Relaxed structures from a DFT study of a Si vacancy near the interface of SiO2 on Si(111)

They can include metastable forms and reference structures, such as a clean host or a free molecule. Learned potentials proposed many of the starting structures, and made any amorphous part.

A periodic cell (H12O170Si363, charge -2), relaxed in HSE06:
545
Lattice="11.5491 13.3358 0 -11.5491 13.3358 0 -0.2515 0.7446 30.4363" pbc="T T T"
Si -1.996 16.946 0.548
Si -2.002 3.622 0.562
Si -0.108 0.289 0.701
Si 1.966 3.458 0.748
Si -5.946 10.337 0.696
Si -1.956 10.26 0.673
Si 1.852 10.275 0.746
Si 5.586 10.34 0.675
Si -3.941 13.544 0.653
Si 7.605 13.547 0.661
Si -0.1 13.614 0.684
Si 0.027 20.246 0.742
Si 3.752 20.27 0.745
Si -1.977 23.599 0.669
Si 1.848 23.619 0.735
Si 0.024 6.899 0.763
Si 3.77 6.931 0.775
Si -7.768 13.731 0.793
Si 3.781 13.737 0.801
Si 1.957 16.797 0.759
Si -5.867 16.939 0.842
Si 5.676 16.94 0.841
Si -3.93 6.852 0.86
Si -3.937 20.196 0.864
Si -3.955 9.171 1.35
Si -0.082 2.512 1.447
Si 7.577 9.178 1.353
Si -9.698 12.527 1.447
Si 1.855 12.523 1.45
Si -3.892 15.802 1.406
Si -0.084 15.837 1.445
Si 7.652 15.805 1.409
Si 1.902 5.721 1.502
Si -1.94 5.801 1.504
Si -0.057 9.14 1.508
Si -7.797 9.157 1.527
Si 3.756 9.156 1.543
Si -5.873 12.527 1.513
Si -2.002 12.476 1.469
Si 5.672 12.525 1.509
Si 9.541 12.477 1.475
Si -1.937 19.136 1.474
Si 1.894 19.063 1.497
Si -0.065 22.484 1.494
Si -5.877 19.151 1.618
Si 5.661 19.159 1.595
Si -7.722 15.84 1.765
Si 3.822 15.846 1.772
Si -0.074 2.498 3.825
Si -3.928 9.165 3.754
Si 7.61 9.165 3.755
Si -9.701 12.504 3.819
Si -1.997 12.486 3.829
Si 1.85 12.502 3.823
Si 9.545 12.484 3.831
Si -3.896 15.811 3.797
Si -0.075 15.83 3.823
Si 7.647 15.812 3.797
Si -1.962 19.137 3.835
Si -0.077 22.485 3.843
Si -1.964 5.803 3.858
Si 1.877 5.773 3.864
Si -0.071 9.147 3.855
Si -7.775 9.157 3.87
Si 3.779 9.153 3.886
Si -5.854 12.503 3.865
Si 5.689 12.499 3.864
Si 1.871 19.116 3.859
Si -5.857 19.156 3.944
Si 5.684 19.163 3.924
Si -7.753 15.825 4.054
Si 3.791 15.83 4.059
Si -3.909 4.7 4.614
Si -2.012 8.047 4.605
Si 1.852 8.016 4.621
Si -5.832 8.068 4.633
Si -7.784 11.389 4.637
Si -3.921 11.37 4.607
Si -0.07 11.38 4.621
Si 3.764 11.386 4.647
Si 7.62 11.368 4.609
Si -1.987 14.708 4.623
Si 9.559 14.708 4.616
Si -3.897 18.033 4.62
Si -2.019 21.38 4.589
Si 1.848 21.36 4.615
Si -0.073 24.716 4.613
Si -0.056 4.696 4.66
Si 3.784 4.719 4.746
Si 5.719 8.06 4.654
Si -9.72 14.703 4.668
Si -5.798 14.706 4.683
Si 1.827 14.702 4.672
Si 5.745 14.705 4.68
Si -0.059 18.033 4.652
Si 3.779 18.063 4.739
Si -3.914 4.709 6.974
Si -0.062 4.702 7.006
Si -2.002 8.05 6.977
Si 1.854 8.028 6.97
Si -5.831 8.065 6.986
Si 5.722 8.052 7.011
Si -7.776 11.387 6.996
Si -3.911 11.373 6.971
Si -0.072 11.383 6.98
Si 3.771 11.38 7.005
Si 7.627 11.366 6.971
Si -9.713 14.7 7.023
Si -5.812 14.704 7.027
Si -1.987 14.712 6.987
Si 1.834 14.701 7.027
Si 5.725 14.702 7.023
Si 9.553 14.707 6.977
Si -3.896 18.042 6.982
Si -0.062 18.043 7.001
Si -2.01 21.38 6.961
Si 1.851 21.373 6.968
Si -0.078 24.715 6.97
Si 3.788 4.712 7.07
Si 3.779 18.058 7.063
Si -0.09 0.252 7.793
Si -1.996 3.595 7.761
Si 1.854 3.59 7.802
Si -3.919 6.936 7.773
Si -0.071 6.933 7.765
Si 3.783 6.946 7.781
Si 1.841 10.249 7.756
Si -5.839 10.284 7.773
Si -1.989 10.273 7.781
Si 5.706 10.274 7.787
Si -7.762 13.608 7.792
Si -3.895 13.585 7.788
Si -0.086 13.592 7.812
Si 3.78 13.602 7.798
Si 7.642 13.581 7.777
Si -5.81 16.933 7.788
Si -1.982 16.933 7.784
Si 1.85 16.93 7.802
Si 5.721 16.934 7.78
Si -3.909 20.261 7.801
Si -0.079 20.278 7.752
Si 3.787 20.295 7.771
Si -1.997 23.6 7.766
Si 1.841 23.596 7.75
Si -2.002 3.598 10.108
Si 1.86 3.592 10.146
Si -3.923 6.943 10.136
Si -0.062 6.93 10.123
Si 3.785 6.933 10.12
Si 1.835 10.244 10.108
Si -5.837 10.286 10.129
Si 5.709 10.269 10.144
Si -3.899 13.594 10.14
Si 7.625 13.582 10.126
Si -5.793 16.933 10.133
Si -1.972 16.94 10.137
Si 1.852 16.937 10.147
Si 5.715 16.932 10.125
Si -0.073 20.283 10.107
Si 3.785 20.291 10.111
Si -1.997 23.606 10.132
Si 1.833 23.593 10.102
Si -1.984 10.287 10.15
Si -7.761 13.611 10.157
Si -0.084 13.599 10.171
Si 3.774 13.602 10.161
Si 11.452 13.587 10.15
Si -3.899 20.257 10.174
Si -0.086 2.487 10.893
Si -1.99 5.824 10.886
Si 1.869 5.816 10.917
Si -0.081 9.137 10.942
Si -7.776 9.178 10.876
Si -3.908 9.177 10.915
Si 3.77 9.152 10.884
Si -9.703 12.473 10.886
Si -5.827 12.499 10.937
Si 1.843 12.456 10.898
Si 5.706 12.487 10.944
Si -3.873 15.808 10.931
Si -0.067 15.829 10.947
Si 3.788 15.845 10.921
Si 7.637 15.805 10.893
Si -7.732 15.857 10.905
Si -5.853 19.15 10.915
Si 1.86 19.18 10.873
Si 5.692 19.157 10.899
Si -3.908 22.496 10.933
Si -0.084 22.49 10.936
Si -2.005 12.502 10.998
Si 9.525 12.483 10.958
Si -1.951 19.155 10.954
Si -0.084 2.49 13.235
Si -1.982 5.82 13.234
Si 3.769 9.145 13.221
Si 1.837 12.448 13.24
Si -9.713 12.464 13.23
Si 7.633 15.799 13.24
Si 1.867 19.19 13.214
Si 3.761 22.521 13.215
Si 1.886 5.807 13.278
Si -0.099 9.125 13.314
Si -3.905 9.19 13.274
Si -5.826 12.512 13.3
Si 5.695 12.491 13.309
Si 9.492 12.493 13.329
Si -3.833 15.838 13.284
Si -0.007 15.826 13.299
Si -7.706 15.886 13.252
Si 3.766 15.866 13.27
Si -5.845 19.137 13.264
Si -1.921 19.13 13.321
Si 5.677 19.153 13.252
Si -3.902 22.491 13.294
Si -0.1 22.486 13.31
Si -2.018 12.543 13.38
Si -9.65 14.725 13.841
Si -5.853 8.07 13.928
Si 7.633 18.036 13.93
Si -0.058 4.708 14.022
Si 1.869 8.024 14.046
Si 5.697 8.038 13.96
Si 3.763 11.344 14.018
Si -7.767 11.39 14.024
Si 1.894 14.654 14.001
Si 5.686 14.747 14.037
Si -5.784 14.76 14.027
Si -3.896 18.065 14.001
Si 1.866 21.4 14.039
Si -0.12 24.727 14.048
Si -2.042 8.005 14.106
Si -0.109 11.359 14.056
Si 9.557 14.732 14.1
Si 0.052 18.032 14.142
Si 3.739 18.102 14.117
Si -2.009 21.342 14.137
Si -3.936 11.385 14.179
Si 7.584 11.353 14.184
Si -1.908 14.783 14.22
Si -7.76 18.073 14.194
Si -9.613 14.702 16.125
Si -5.871 8.1 16.241
Si 7.489 17.981 16.241
Si 5.744 7.996 16.278
Si 1.9 14.855 16.289
Si -3.598 17.857 16.268
Si -0.085 4.702 16.37
Si 1.898 7.975 16.398
Si -0.157 11.262 16.399
Si 3.733 11.318 16.356
Si -7.794 11.41 16.373
Si 5.615 14.744 16.381
Si -5.761 14.798 16.365
Si 0.743 18.097 16.437
Si 1.857 21.499 16.395
Si -0.209 24.744 16.401
Si -2.109 7.909 16.491
Si 9.557 14.759 16.486
Si 3.362 18.193 16.501
Si -2.043 21.244 16.522
Si 7.527 11.332 16.603
Si -3.96 11.405 16.592
Si -1.718 14.799 16.629
Si -7.736 18.045 16.642
Si -7.696 13.648 17.016
Si 3.709 13.554 17.018
Si -11.506 13.663 17.035
Si 1.8 3.47 17.147
Si -4.163 6.791 17.124
Si 1.783 10.203 17.056
Si 0.179 13.469 17.078
Si -5.619 17.035 17.099
Si 5.473 17.015 17.113
Si -4.042 19.999 17.078
Si 1.757 23.722 17.069
Si -2.056 3.692 17.197
Si -0.061 6.918 17.155
Si -3.824 13.746 17.189
Si 7.557 13.664 17.152
Si 0.031 20.27 17.18
Si 3.803 20.473 17.245
Si 3.882 7.02 17.302
Si -2.078 10.122 17.254
Si 5.547 10.123 17.252
Si -5.965 10.217 17.259
Si -2.064 23.486 17.282
Si -0.568 16.648 17.79
H 3.805 13.497 18.497
H -7.77 13.669 18.495
O -11.053 13.818 18.625
O 1.511 3.003 18.728
O -4.711 6.5 18.683
O 1.649 10.25 18.69
O 0.519 13.462 18.736
O -5.353 17.211 18.738
O 5.897 17.299 18.697
O -4.565 19.784 18.664
O 1.605 23.75 18.701
O -1.891 3.918 18.836
O -4.115 13.825 18.816
O 7.416 13.87 18.785
O 0.582 16.08 18.838
O -1.55 17.465 18.826
O 4.123 7.438 18.913
O 5.216 9.848 18.875
O -6.264 9.875 18.873
O -2.06 9.854 18.899
O 4.089 20.84 18.867
O -2.005 23.307 18.937
Si 0.093 6.826 19.492
Si -10.381 14.977 19.531
Si 0.234 20.238 19.525
Si 0.988 14.736 19.611
Si -4.878 18.492 19.607
Si 6.44 18.538 19.595
Si 4.513 8.732 19.843
Si -7.033 8.772 19.811
H 1.095 5.821 19.913
H 1.32 19.295 19.882
O -1.392 6.288 20.004
O 0.572 8.274 20.116
Si 1.587 9.555 20.128
O -3.461 11.646 20.117
O 7.985 11.688 20.099
O 2.542 14.671 20.079
O 0.626 21.716 20.128
Si 1.611 23.004 20.12
Si -2.128 4.835 20.158
Si -3.523 13.247 20.177
Si 8.001 13.294 20.152
Si -1.881 18.207 20.219
O -1.171 19.678 20.199
Si -2.674 10.259 20.329
O -9.045 14.412 20.25
O -3.73 4.874 20.376
O 9.496 13.839 20.373
O -2.061 13.859 20.434
O -3.489 18.231 20.404
Si -2.645 23.723 20.356
O 3.114 9.192 20.528
O 3.143 22.647 20.466
O 0.111 1.916 20.718
O -6.12 18.709 20.654
O 5.239 18.75 20.675
O -3.693 9.192 20.971
O 0.256 14.781 21.048
O -3.561 22.579 21.032
O -6.112 8.493 21.141
O 5.516 8.509 21.127
O 1.056 10.688 21.16
O 1.126 24.083 21.213
O -1.511 10.36 21.422
O -4.417 13.674 21.417
O 7.137 13.799 21.385
Si 10.611 14.262 21.446
O -1.492 24.051 21.421
O -1.532 4.181 21.496
O -6.812 14.678 21.546
O 4.713 14.75 21.496
O -1.318 17.396 21.492
Si 3.111 14.88 21.574
Si -1.032 14.063 21.652
Si -8.408 14.775 21.676
Si -4.911 9.148 22.026
Si 6.713 9.161 22.023
Si -0.228 11.072 22.048
Si -0.134 24.653 22.017
O -0.213 26.262 21.975
O -8.833 16.278 22.108
O 2.694 16.356 22.105
O -0.583 12.632 22.221
Si -6.3 18.835 22.25
Si 5.148 18.848 22.281
Si -5.551 14.171 22.399
Si 5.954 14.206 22.356
O 1.466 6.892 22.619
O -5.281 10.617 22.608
O 6.34 10.632 22.585
O 1.346 20.095 22.608
O -4.948 6.085 22.675
O 2.57 13.8 22.682
O 10.021 15.162 22.664
O -4.863 19.405 22.698
Si -1.138 3.4 22.835
O 3.999 6.425 22.755
O -8.941 13.765 22.835
O -1.608 15.089 22.773
O 3.901 19.759 22.799
Si -1.117 16.644 22.889
H 0.7 7.32 23.001
O -6.4 17.425 23.037
H 0.544 20.482 22.956
O 0.418 3.536 23.142
O 5.098 17.436 23.068
O 5.504 12.954 23.247
O -4.95 15.318 23.349
O 0.411 16.669 23.323
O -4.483 8.4 23.423
O -6.002 12.974 23.357
O 6.524 15.308 23.377
O -4.453 21.74 23.429
Si 1.968 3.402 23.47
O 0.026 10.51 23.523
Si 1.985 16.694 23.524
O 0.007 24.172 23.543
Si 2.613 6.341 23.616
Si 2.51 19.641 23.635
Si -5.534 11.546 23.899
Si 6.024 11.567 23.852
O 2.476 4.798 24.033
Si -4.551 6.893 23.997
Si -4.521 20.238 24.017
O -1.833 4.058 24.124
Si -5.543 16.593 24.115
Si 5.969 16.601 24.134
O -1.854 17.421 24.082
O 2.41 18.111 24.113
Si 2.262 13.988 24.271
Si -9.319 14.043 24.389
O -3.159 6.326 24.628
O 0.749 13.549 24.587
O -9.281 15.637 24.618
O 2.401 15.559 24.597
O -10.827 13.584 24.674
O -3.138 19.678 24.672
O -6.755 11.04 24.822
O 4.825 10.987 24.762
O 7.296 11.8 24.846
O -4.314 17.37 24.789
O 7.229 17.365 24.766
O 2.3 10.757 24.926
O -4.231 11.709 24.866
H -1.694 13.088 24.905
H 9.824 13.114 24.905
Si 0.722 10.449 24.956
O 2.329 20.463 25.028
Si 0.696 23.918 24.965
O 2.275 24.22 24.984
Si -2.92 4.762 25.052
O 2.421 7.089 25.059
Si -2.908 18.104 25.058
O -5.749 19.976 25.066
O 5.787 19.97 25.061
O 3.288 13.153 25.196
O -8.275 13.259 25.343
O -6.528 16.176 25.33
O 0.561 22.358 25.306
O 0.582 8.917 25.389
O 5.019 16.212 25.379
Si 3.534 11.591 25.517
Si -8.024 11.679 25.592
Si -0.407 13.021 25.589
Si -0.464 26.398 25.64
O 0.011 11.491 25.961
O -0.031 24.878 26.042
Si 1.439 21.266 26.104
Si 1.5 7.843 26.152
Si 7.51 11.995 26.44
Si -4.01 11.939 26.456
O -2.485 4.64 26.608
O -2.448 17.963 26.604
Si -5.805 19.587 26.64
Si 5.73 19.624 26.644
O -4.021 13.504 26.849
O 7.51 13.555 26.848
O -2.61 11.258 26.903
O 8.901 11.295 26.891
O -0.484 13.899 26.934
Si -6.46 16.566 26.896
Si 5.097 16.613 26.938
O 0.37 7.046 27.027
O 10.966 13.965 26.962
O -5.753 18.019 27.004
O 5.813 18.063 27.035
O 0.309 20.468 26.971
O 3.744 11.436 27.121
O -4.521 7.056 27.174
O 2.477 8.529 27.243
O -7.789 11.484 27.186
O -4.493 20.32 27.181
O 2.442 21.909 27.201
O 4.393 6.778 27.314
O -5.186 11.23 27.274
O 6.336 11.282 27.256
O 4.357 20.143 27.28
O -7.907 16.634 27.585
O 3.65 16.687 27.624
O -5.631 15.436 27.682
O 5.923 15.485 27.73
O -0.618 3.157 27.79
O -0.91 9.335 27.799
O -3.066 15.724 27.786
O 8.491 15.745 27.826
O -0.613 16.436 27.755
O -0.95 22.709 27.795
Si -2.132 3.713 27.89
Si -4.247 14.666 27.948
O -9.984 15.12 27.938
O 1.599 15.123 27.934
Si -2.117 17.011 27.872
Si -0.032 1.668 28.049
O -6.698 9.241 28.029
O 4.89 9.233 28.008
Si -6.547 10.843 28.008
Si 4.987 10.841 27.981
Si 7.3 14.695 27.97
Si 0.006 14.963 28.026
Si 3.739 21.418 28.031
O -2.081 7.028 28.093
Si -0.635 7.749 28.096
Si 3.79 8.063 28.056
Si -2.22 10.247 28.101
O -2.088 20.385 28.149
Si -0.658 21.131 28.095
Si -2.272 23.607 28.082
O -3.506 22.566 28.235
Si -3.571 7.615 28.314
O -3.462 9.223 28.293
Si -3.589 20.957 28.316
Si -8.85 15.973 28.704
Si 2.705 15.991 28.719
O -2.317 4.429 29.336
O -2.296 17.722 29.322
O -4.245 14.081 29.449
O -0.461 1.099 29.495
O -2.043 11.088 29.464
O 5.021 11.348 29.506
O -6.481 11.355 29.527
O 7.302 14.078 29.458
O -0.435 14.403 29.475
O 0.018 20.978 29.545
O 3.377 21.017 29.539
O -2.11 24.431 29.457
O 2.011 3.823 29.589
O -0.009 7.601 29.567
O 3.438 7.684 29.569
O -8.033 14.914 29.629
O 3.525 14.932 29.641
O 1.992 17.162 29.601
O -4.254 7.198 29.698
H 1.62 10.973 29.691
O -4.295 20.574 29.698
H 1.614 24.324 29.679
H -6.278 17.711 29.798
H 5.264 17.702 29.798
